Relaxed crystal structures

Nb2Te (P21/m), relaxed in r2SCAN+D4:
{"group": "P2_1/m", "cell": {"a": 13.908, "b": 3.502, "c": 10.846, "beta": 105.18}, "sites": [["Nb", "2e", 0.4671, 0.25, 0.3642], ["Nb", "2e", 0.2118, 0.25, 0.2807], ["Nb", "2e", 0.9539, 0.25, 0.2034], ["Nb", "2e", 0.6987, 0.25, 0.1268], ["Nb", "2e", 0.3261, 0.75, 0.172], ["Nb", "2e", 0.0695, 0.75, 0.0913], ["Nb", "2e", 0.8116, 0.75, 0.0163], ["Nb", "2e", 0.5646, 0.75, 0.9497], ["Te", "2e", 0.345, 0.75, 0.4573], ["Te", "2e", 0.0838, 0.75, 0.3751], ["Te", "2e", 0.8279, 0.75, 0.3012], ["Te", "2e", 0.5616, 0.75, 0.223]]}

Nb2Se (P4/nmm), no spin, relaxed in r2SCAN+D4:
{"group": "P4/nmm", "origin": 2, "cell": {"a": 3.391, "c": 10.031}, "sites": [["Nb", "2c", 0.25, 0.25, 0.0753], ["Nb", "2c", 0.25, 0.25, 0.759], ["Se", "2c", 0.25, 0.25, 0.3571]]}

Pt2Te3 (R-3m), relaxed in r2SCAN+D4:
{"group": "R-3m", "cell": {"a": 4.014, "c": 51.863}, "sites": [["Pt", "6c", 0, 0, 0.0514], ["Pt", "6c", 0, 0, 0.1526], ["Te", "6c", 0, 0, 0.2551], ["Te", "6c", 0, 0, 0.3586], ["Te", "6c", 0, 0, 0.4626]]}

Nb (Im-3m), no spin, relaxed in r2SCAN+D4:
{"group": "Im-3m", "cell": {"a": 3.297}, "sites": [["Nb", "2a", 0, 0, 0]]}
